Relaxed structures from a DFT study of interstitial Mg at the threading edge (a-type) dislocation in GaN (P63mc)

They can include metastable forms and reference structures, such as a clean host or a free molecule. Learned potentials proposed many of the starting structures, and made any amorphous part.

The defect in the dipole's cell (Ga340MgN340, charge +2), relaxed in r2SCAN:
681
Lattice="27.1075 0 -0.0001 1.6682 27.6389 -0.0003 0 0 10.3674" pbc="T T T"
Ga 19.435 0.197 0.008
Ga 22.797 0.193 0.001
Ga 16.021 0.372 0.009
Ga 12.634 0.557 0.004
Ga 9.258 0.713 0.001
Ga 21.124 2.9 0
Ga 17.805 2.96 0.001
Ga 14.441 3.122 0
Ga 18.033 8.44 0
Ga 21.158 8.376 0
Ga 22.711 11.145 0.002
Ga 19.639 11.18 0.006
Ga 16.604 11.325 0.003
Ga 21.184 13.909 0.011
Ga 24.235 13.94 0.001
Ga 18.167 14.061 0.011
Ga 15.187 14.289 0.004
Ga 22.721 16.611 0.012
Ga 19.715 16.751 0.027
Ga 16.757 17.046 0.018
Ga 13.763 17.246 0.007
Ga 10.721 17.376 -0.001
Ga 18.414 19.785 0.048
Ga 15.396 19.979 0.017
Ga 12.318 20.113 0.006
Ga 17.274 22.659 0.012
Ga 14.056 22.812 0.007
Ga 10.835 22.903 0
Ga 22.795 25.042 0.024
Ga 19.246 25.274 0.021
Ga 15.873 25.437 0.01
Ga 9.24 25.646 -0.001
Ga 12.54 25.588 0.004
Ga 20.389 22.576 0.125
Ga 21.304 19.277 0.165
N 21.158 8.382 1.949
N 24.293 8.404 1.945
N 18.033 8.45 1.949
N 27.406 8.522 1.941
N 14.944 8.6 1.946
N 3.337 8.741 1.932
N 11.931 8.818 1.931
N 6.163 9.152 1.885
N 9.118 9.203 1.879
N 19.646 11.2 1.946
N 22.707 11.162 1.942
N 25.762 11.249 1.936
N 16.616 11.351 1.945
N 1.659 11.459 1.93
N 13.626 11.562 1.938
N 4.589 11.778 1.916
N 10.693 11.838 1.917
N 7.635 11.93 1.91
N 21.188 13.94 1.943
N 24.218 13.964 1.932
N 18.187 14.096 1.948
N 27.209 14.175 1.928
N 15.209 14.32 1.946
N 3.062 14.463 1.925
N 12.231 14.538 1.934
N 6.1 14.632 1.923
N 9.183 14.654 1.926
N 22.708 16.656 1.931
N 25.679 16.857 1.918
N 1.524 17.174 1.928
N 13.781 17.27 1.947
N 4.562 17.35 1.929
N 7.644 17.42 1.933
N 10.731 17.392 1.939
N 24.14 19.471 1.883
N 27.026 19.882 1.924
N 2.97 20.062 1.93
N 12.322 20.123 1.949
N 6.075 20.158 1.937
N 9.204 20.179 1.943
N 25.121 22.536 1.894
N 28.304 22.716 1.925
N 4.396 22.841 1.941
N 7.617 22.908 1.948
N 19.434 0.155 1.977
N 22.786 0.153 1.971
N 16.03 0.331 1.971
N 26.205 0.324 1.961
N 2.51 0.515 1.96
N 12.641 0.522 1.968
N 5.905 0.684 1.966
N 9.26 0.69 1.97
N 17.808 2.93 1.966
N 21.122 2.874 1.963
N 24.44 2.913 1.961
N 0.712 3.059 1.959
N 14.444 3.089 1.964
N 4.131 3.258 1.963
N 11.041 3.289 1.967
N 7.59 3.464 1.979
N 19.512 5.63 1.957
N 22.763 5.615 1.955
N 16.248 5.724 1.959
N 26.037 5.681 1.955
N 2.258 5.839 1.957
N 12.932 5.896 1.96
N 5.677 6.112 1.969
N 9.52 6.172 1.968
N 19.738 16.812 1.955
N 16.78 17.077 1.959
N 21.315 19.533 2.006
N 18.417 19.816 1.978
N 15.4 19.999 1.959
N 20.495 22.469 2
N 17.265 22.655 1.967
N 14.054 22.805 1.962
N 10.836 22.896 1.955
N 22.772 24.981 1.997
N 19.265 25.221 1.984
N 26.282 25.234 1.964
N 2.583 25.431 1.953
N 15.882 25.408 1.972
N 5.932 25.576 1.956
N 9.241 25.627 1.96
N 12.545 25.566 1.965
Ga 19.456 2.025 2.595
Ga 22.785 2.019 2.592
Ga 16.087 2.177 2.595
Ga 26.164 2.164 2.591
Ga 2.463 2.351 2.592
Ga 12.698 2.367 2.596
Ga 5.891 2.54 2.596
Ga 9.286 2.551 2.597
Ga 21.134 4.724 2.592
Ga 17.858 4.78 2.592
Ga 24.414 4.76 2.589
Ga 0.631 4.894 2.589
Ga 14.545 4.928 2.591
Ga 4.023 5.09 2.594
Ga 11.161 5.129 2.594
Ga 7.578 5.327 2.631
Ga 19.574 7.472 2.594
Ga 22.734 7.455 2.592
Ga 25.891 7.519 2.59
Ga 16.434 7.563 2.594
Ga 1.907 7.659 2.589
Ga 13.34 7.717 2.592
Ga 4.936 7.873 2.59
Ga 10.342 7.926 2.588
Ga 21.167 10.212 2.596
Ga 24.262 10.234 2.592
Ga 18.085 10.284 2.597
Ga 15.048 10.439 2.593
Ga 27.331 10.354 2.587
Ga 3.234 10.575 2.582
Ga 12.058 10.654 2.585
Ga 6.149 10.944 2.581
Ga 9.144 10.984 2.58
Ga 19.645 13.017 2.601
Ga 22.712 12.975 2.595
Ga 25.774 13.066 2.587
Ga 16.627 13.182 2.597
Ga 1.67 13.289 2.581
Ga 13.646 13.399 2.59
Ga 4.627 13.587 2.582
Ga 10.676 13.643 2.586
Ga 7.647 13.724 2.583
Ga 21.183 15.732 2.61
Ga 24.253 15.758 2.59
Ga 18.173 15.913 2.604
Ga 27.25 15.991 2.58
Ga 15.21 16.155 2.599
Ga 3.098 16.285 2.58
Ga 6.122 16.444 2.583
Ga 12.218 16.359 2.592
Ga 9.179 16.467 2.587
Ga 22.722 18.414 2.603
Ga 19.758 18.613 2.615
Ga 25.717 18.639 2.579
Ga 16.83 18.911 2.616
Ga 1.515 19.002 2.577
Ga 13.815 19.099 2.599
Ga 4.553 19.173 2.581
Ga 7.645 19.244 2.585
Ga 10.744 19.217 2.591
Ga 24.203 21.144 2.639
Ga 18.766 21.636 2.585
Ga 26.847 21.71 2.577
Ga 15.597 21.823 2.599
Ga 2.843 21.885 2.578
Ga 6.027 21.986 2.582
Ga 9.221 22.008 2.587
Ga 12.412 21.952 2.593
Ga 20.919 24.28 2.604
Ga 24.63 24.315 2.595
Ga 17.5 24.483 2.603
Ga 28.058 24.532 2.58
Ga 14.163 24.64 2.596
Ga 4.299 24.67 2.582
Ga 7.598 24.743 2.587
Ga 10.874 24.733 2.591
Ga 22.777 26.9 2.598
Ga 19.351 27.07 2.597
Ga 26.212 27.074 2.591
Ga 15.953 27.249 2.598
Ga 2.521 27.262 2.588
Ga 5.909 27.418 2.589
Ga 12.581 27.413 2.594
Ga 9.249 27.474 2.592
Ga 7.655 8.442 2.71
Mg 21.597 21.214 3.088
N 23.454 21.293 4.353
N 21.134 4.734 4.549
N 24.412 4.776 4.547
N 0.624 4.915 4.546
N 14.554 4.944 4.55
N 19.577 7.472 4.541
N 22.732 7.458 4.539
N 25.883 7.52 4.534
N 16.445 7.558 4.538
N 1.89 7.653 4.527
N 13.365 7.703 4.53
N 4.905 7.85 4.517
N 10.383 7.896 4.515
N 7.663 8.148 4.505
N 21.166 10.208 4.537
N 24.264 10.23 4.532
N 18.081 10.273 4.538
N 27.337 10.344 4.527
N 15.044 10.42 4.534
N 3.242 10.561 4.521
N 12.054 10.634 4.524
N 6.167 10.9 4.498
N 9.133 10.944 4.496
N 19.636 13.007 4.538
N 22.714 12.973 4.533
N 25.785 13.06 4.524
N 16.613 13.162 4.537
N 1.681 13.28 4.521
N 13.633 13.38 4.532
N 4.643 13.565 4.513
N 10.664 13.621 4.517
N 7.649 13.704 4.51
N 21.174 15.724 4.54
N 24.258 15.758 4.519
N 18.154 15.891 4.541
N 27.239 16.002 4.518
N 15.203 16.139 4.542
N 3.103 16.271 4.519
N 12.21 16.343 4.532
N 6.125 16.433 4.519
N 9.176 16.455 4.523
N 22.69 18.406 4.512
N 19.738 18.585 4.538
N 25.613 18.706 4.507
N 1.476 18.995 4.519
N 13.824 19.088 4.545
N 4.538 19.168 4.526
N 7.64 19.239 4.53
N 10.745 19.21 4.536
N 26.631 21.694 4.53
N 2.777 21.885 4.535
N 6.007 21.99 4.538
N 9.22 22.012 4.543
N 28.027 24.529 4.544
N 4.285 24.682 4.545
N 7.595 24.755 4.548
N 19.454 2.039 4.56
N 22.786 2.035 4.557
N 16.091 2.197 4.557
N 26.161 2.188 4.552
N 2.46 2.38 4.554
N 12.702 2.389 4.56
N 5.891 2.56 4.564
N 9.287 2.568 4.566
N 17.861 4.792 4.55
N 4.018 5.116 4.555
N 11.169 5.15 4.557
N 7.584 5.334 4.589
N 16.851 18.9 4.559
N 18.903 21.595 4.555
N 15.642 21.816 4.561
N 12.428 21.952 4.551
N 20.956 24.252 4.575
N 24.583 24.311 4.561
N 17.527 24.475 4.574
N 14.177 24.648 4.561
N 10.879 24.743 4.553
N 22.771 26.908 4.572
N 19.36 27.086 4.564
N 26.201 27.089 4.557
N 2.512 27.283 4.551
N 15.962 27.264 4.563
N 5.907 27.438 4.554
N 12.585 27.43 4.56
N 9.251 27.491 4.557
Ga 19.433 0.201 5.193
Ga 22.796 0.194 5.187
Ga 16.019 0.374 5.195
Ga 26.21 0.361 5.183
Ga 2.513 0.549 5.182
Ga 12.634 0.556 5.189
Ga 5.905 0.707 5.183
Ga 9.258 0.713 5.185
Ga 21.124 2.901 5.184
Ga 24.446 2.944 5.181
Ga 17.805 2.961 5.185
Ga 0.715 3.093 5.18
Ga 14.44 3.122 5.184
Ga 4.132 3.293 5.18
Ga 11.038 3.325 5.181
Ga 7.589 3.476 5.182
Ga 19.513 5.641 5.181
Ga 22.764 5.628 5.18
Ga 16.25 5.735 5.178
Ga 26.036 5.697 5.176
Ga 2.254 5.854 5.171
Ga 12.937 5.908 5.171
Ga 5.679 6.137 5.167
Ga 9.512 6.206 5.164
Ga 18.032 8.439 5.184
Ga 21.158 8.376 5.184
Ga 24.294 8.398 5.181
Ga 27.406 8.511 5.178
Ga 14.947 8.582 5.182
Ga 3.333 8.722 5.176
Ga 11.94 8.795 5.177
Ga 6.201 9.095 5.156
Ga 9.093 9.148 5.152
Ga 22.711 11.145 5.187
Ga 19.638 11.178 5.19
Ga 25.774 11.231 5.181
Ga 16.603 11.323 5.187
Ga 1.673 11.44 5.174
Ga 13.614 11.535 5.18
Ga 4.615 11.748 5.169
Ga 10.674 11.808 5.171
Ga 7.638 11.904 5.167
Ga 21.182 13.905 5.197
Ga 24.234 13.939 5.187
Ga 18.163 14.054 5.197
Ga 27.227 14.162 5.175
Ga 15.186 14.289 5.188
Ga 3.087 14.438 5.172
Ga 12.21 14.512 5.181
Ga 6.112 14.613 5.172
Ga 9.176 14.636 5.175
Ga 22.72 16.601 5.207
Ga 19.698 16.732 5.219
Ga 25.678 16.871 5.178
Ga 16.753 17.045 5.203
Ga 1.541 17.152 5.173
Ga 13.761 17.246 5.191
Ga 4.572 17.334 5.174
Ga 7.644 17.408 5.177
Ga 10.72 17.376 5.183
Ga 24.036 19.568 5.161
Ga 18.417 19.78 5.24
Ga 26.998 19.862 5.169
Ga 2.956 20.049 5.174
Ga 15.395 19.977 5.205
Ga 12.317 20.113 5.19
Ga 6.07 20.153 5.177
Ga 9.2 20.174 5.182
Ga 24.867 22.486 5.152
Ga 17.274 22.655 5.221
Ga 28.217 22.704 5.172
Ga 4.372 22.847 5.176
Ga 14.057 22.812 5.195
Ga 7.61 22.916 5.18
Ga 10.835 22.903 5.185
Ga 22.779 25.051 5.211
Ga 19.239 25.286 5.22
Ga 26.28 25.26 5.185
Ga 15.871 25.436 5.199
Ga 2.58 25.454 5.179
Ga 5.931 25.597 5.18
Ga 9.239 25.645 5.183
Ga 12.54 25.587 5.188
Ga 21.256 19.145 5.434
Ga 20.313 22.642 5.406
N 26.199 0.316 7.146
N 2.506 0.51 7.144
N 17.808 2.932 7.149
N 21.122 2.875 7.147
N 24.44 2.912 7.145
N 0.71 3.057 7.143
N 14.444 3.089 7.148
N 4.129 3.256 7.147
N 19.512 5.631 7.141
N 22.764 5.616 7.139
N 16.248 5.724 7.143
N 26.036 5.682 7.139
N 2.257 5.838 7.141
N 12.932 5.896 7.144
N 21.158 8.383 7.132
N 24.293 8.406 7.129
N 18.033 8.451 7.133
N 27.406 8.523 7.124
N 14.944 8.6 7.129
N 3.336 8.743 7.115
N 11.931 8.818 7.115
N 6.162 9.152 7.068
N 9.117 9.203 7.063
N 19.646 11.201 7.13
N 22.707 11.165 7.126
N 25.761 11.252 7.119
N 16.615 11.35 7.129
N 1.657 11.464 7.114
N 13.626 11.561 7.122
N 4.588 11.779 7.099
N 10.692 11.838 7.101
N 7.634 11.93 7.094
N 21.187 13.943 7.128
N 24.217 13.971 7.116
N 18.185 14.095 7.133
N 27.203 14.188 7.112
N 15.207 14.319 7.13
N 3.06 14.466 7.109
N 12.23 14.538 7.118
N 6.099 14.632 7.107
N 9.181 14.655 7.11
N 22.708 16.667 7.121
N 19.727 16.816 7.146
N 25.661 16.891 7.106
N 16.776 17.076 7.142
N 1.52 17.178 7.111
N 13.778 17.27 7.131
N 4.558 17.351 7.113
N 7.642 17.421 7.117
N 10.729 17.392 7.122
N 24.081 19.562 7.076
N 27.007 19.88 7.103
N 15.398 19.996 7.143
N 2.956 20.059 7.114
N 12.321 20.122 7.133
N 6.069 20.157 7.12
N 9.201 20.178 7.126
N 24.915 22.467 7.104
N 28.227 22.691 7.119
N 4.372 22.834 7.127
N 14.063 22.801 7.147
N 7.61 22.906 7.133
N 10.837 22.894 7.139
N 26.263 25.212 7.147
N 2.571 25.419 7.138
N 5.926 25.572 7.14
N 9.24 25.625 7.144
N 12.547 25.564 7.149
N 19.433 0.162 7.161
N 22.784 0.152 7.156
N 16.03 0.332 7.156
N 12.643 0.519 7.153
N 5.903 0.682 7.15
N 9.26 0.689 7.153
N 11.042 3.288 7.151
N 7.589 3.463 7.162
N 5.676 6.111 7.152
N 9.52 6.171 7.152
N 21.294 19.528 7.193
N 18.415 19.816 7.165
N 20.5 22.476 7.201
N 17.305 22.627 7.166
N 22.762 24.992 7.182
N 19.273 25.226 7.176
N 15.888 25.4 7.157
Ga 26.708 21.688 7.745
Ga 19.455 2.027 7.779
Ga 22.785 2.018 7.776
Ga 16.087 2.178 7.779
Ga 26.162 2.159 7.774
Ga 2.461 2.348 7.776
Ga 12.699 2.365 7.78
Ga 5.89 2.539 7.78
Ga 9.286 2.55 7.781
Ga 21.134 4.724 7.775
Ga 17.857 4.781 7.776
Ga 24.414 4.76 7.773
Ga 0.63 4.892 7.772
Ga 14.544 4.928 7.775
Ga 4.022 5.088 7.778
Ga 11.161 5.128 7.778
Ga 7.578 5.326 7.815
Ga 19.574 7.472 7.778
Ga 22.734 7.456 7.776
Ga 25.891 7.519 7.773
Ga 16.434 7.564 7.777
Ga 1.906 7.659 7.773
Ga 13.34 7.717 7.776
Ga 4.935 7.873 7.773
Ga 10.342 7.926 7.772
Ga 21.167 10.213 7.779
Ga 24.262 10.236 7.775
Ga 18.085 10.284 7.781
Ga 15.047 10.439 7.777
Ga 27.33 10.356 7.771
Ga 3.232 10.578 7.766
Ga 12.057 10.654 7.769
Ga 6.148 10.944 7.764
Ga 9.143 10.984 7.764
Ga 19.645 13.019 7.785
Ga 22.712 12.979 7.779
Ga 25.773 13.071 7.77
Ga 16.626 13.182 7.781
Ga 1.664 13.296 7.764
Ga 13.645 13.399 7.774
Ga 4.625 13.588 7.765
Ga 10.675 13.643 7.77
Ga 7.646 13.724 7.766
Ga 21.18 15.741 7.789
Ga 24.249 15.769 7.774
Ga 18.171 15.915 7.791
Ga 27.235 16.011 7.762
Ga 15.208 16.155 7.783
Ga 3.093 16.287 7.764
Ga 6.119 16.446 7.767
Ga 12.216 16.359 7.776
Ga 9.178 16.468 7.77
Ga 22.691 18.45 7.794
Ga 19.772 18.641 7.824
Ga 25.655 18.698 7.75
Ga 16.835 18.913 7.796
Ga 1.493 19.006 7.761
Ga 13.815 19.099 7.783
Ga 4.544 19.175 7.764
Ga 7.641 19.244 7.768
Ga 10.743 19.217 7.774
Ga 18.883 21.611 7.799
Ga 15.62 21.82 7.78
Ga 2.802 21.881 7.756
Ga 6.014 21.985 7.764
Ga 9.218 22.008 7.77
Ga 12.416 21.951 7.776
Ga 20.943 24.227 7.81
Ga 24.596 24.297 7.773
Ga 17.517 24.467 7.781
Ga 28.041 24.515 7.765
Ga 14.168 24.637 7.78
Ga 4.291 24.665 7.766
Ga 7.595 24.741 7.77
Ga 10.874 24.731 7.775
Ga 22.771 26.9 7.783
Ga 19.354 27.067 7.783
Ga 26.204 27.061 7.773
Ga 15.956 27.244 7.781
Ga 2.515 27.254 7.771
Ga 5.907 27.415 7.772
Ga 12.582 27.411 7.778
Ga 9.249 27.473 7.775
Ga 7.654 8.442 7.894
Ga 23.724 21.218 7.904
N 19.455 2.038 9.744
N 22.786 2.035 9.741
N 16.091 2.196 9.741
N 26.161 2.19 9.735
N 2.46 2.381 9.737
N 12.702 2.39 9.743
N 5.892 2.561 9.748
N 21.134 4.734 9.733
N 17.862 4.792 9.734
N 24.412 4.776 9.731
N 0.624 4.916 9.73
N 14.555 4.944 9.734
N 4.018 5.117 9.739
N 11.169 5.151 9.741
N 19.577 7.472 9.724
N 22.732 7.458 9.723
N 25.883 7.52 9.718
N 16.445 7.558 9.722
N 1.89 7.653 9.711
N 13.365 7.703 9.713
N 4.906 7.85 9.701
N 10.384 7.896 9.699
N 7.663 8.148 9.689
N 21.166 10.208 9.721
N 24.264 10.23 9.716
N 18.082 10.274 9.722
N 27.337 10.343 9.71
N 15.045 10.421 9.718
N 3.244 10.559 9.704
N 12.054 10.634 9.707
N 6.167 10.899 9.682
N 9.133 10.944 9.679
N 19.638 13.009 9.722
N 22.715 12.973 9.716
N 25.786 13.059 9.707
N 16.616 13.166 9.721
N 1.684 13.277 9.703
N 13.634 13.38 9.716
N 4.644 13.564 9.697
N 10.664 13.621 9.701
N 7.65 13.704 9.693
N 21.179 15.727 9.721
N 24.261 15.757 9.704
N 18.164 15.9 9.728
N 27.249 15.994 9.699
N 15.205 16.139 9.726
N 3.107 16.269 9.702
N 12.211 16.343 9.715
N 6.127 16.432 9.703
N 9.177 16.455 9.707
N 22.716 18.411 9.712
N 25.651 18.687 9.68
N 16.853 18.899 9.741
N 1.491 18.993 9.704
N 13.825 19.088 9.729
N 4.545 19.167 9.708
N 7.643 19.238 9.713
N 10.747 19.209 9.72
N 26.683 21.694 9.701
N 15.637 21.817 9.743
N 2.795 21.885 9.713
N 6.013 21.99 9.72
N 9.222 22.012 9.726
N 12.427 21.953 9.734
N 24.601 24.315 9.743
N 28.033 24.535 9.729
N 14.177 24.649 9.744
N 4.288 24.685 9.729
N 10.879 24.744 9.737
N 7.596 24.756 9.731
N 26.205 27.093 9.738
N 2.514 27.286 9.733
N 15.961 27.266 9.746
N 5.908 27.44 9.737
N 12.585 27.43 9.744
N 9.251 27.492 9.74
N 9.287 2.568 9.75
N 7.585 5.335 9.773
N 19.763 18.606 9.754
N 23.542 21.295 9.754
N 18.878 21.606 9.777
N 20.959 24.254 9.786
N 17.526 24.481 9.754
N 22.773 26.905 9.758
N 19.361 27.084 9.751
Ga 5.68 6.137 10.35
Ga 9.512 6.206 10.348
Ga 6.201 9.094 10.34
Ga 9.093 9.148 10.335
Ga 24.095 19.556 10.331
Ga 27.016 19.865 10.342
Ga 24.952 22.485 10.313
Ga 28.243 22.706 10.335
Ga 26.212 0.363 10.365
Ga 2.514 0.55 10.365
Ga 5.906 0.708 10.366
Ga 24.447 2.944 10.364
Ga 0.715 3.094 10.363
Ga 4.133 3.294 10.363
Ga 11.039 3.325 10.365
Ga 7.59 3.476 10.365
Ga 19.513 5.641 10.365
Ga 22.764 5.628 10.363
Ga 16.25 5.735 10.362
Ga 26.036 5.697 10.359
Ga 2.254 5.854 10.354
Ga 12.937 5.908 10.354
Ga 24.294 8.398 10.364
Ga 27.406 8.511 10.362
Ga 14.947 8.582 10.366
Ga 3.334 8.722 10.359
Ga 11.941 8.795 10.36
Ga 25.774 11.23 10.364
Ga 1.674 11.438 10.357
Ga 13.615 11.535 10.364
Ga 4.615 11.747 10.352
Ga 10.674 11.807 10.355
Ga 7.639 11.904 10.351
Ga 27.23 14.158 10.357
Ga 3.088 14.437 10.355
Ga 12.211 14.512 10.365
Ga 6.113 14.612 10.355
Ga 9.177 14.636 10.359
Ga 25.69 16.863 10.35
Ga 1.545 17.15 10.354
Ga 4.575 17.334 10.357
Ga 7.646 17.408 10.36
Ga 2.966 20.051 10.354
Ga 6.074 20.153 10.36
Ga 9.202 20.174 10.365
Ga 4.382 22.848 10.355
Ga 7.613 22.916 10.362
Ga 26.285 25.265 10.366
Ga 2.584 25.458 10.361
Ga 5.933 25.599 10.363
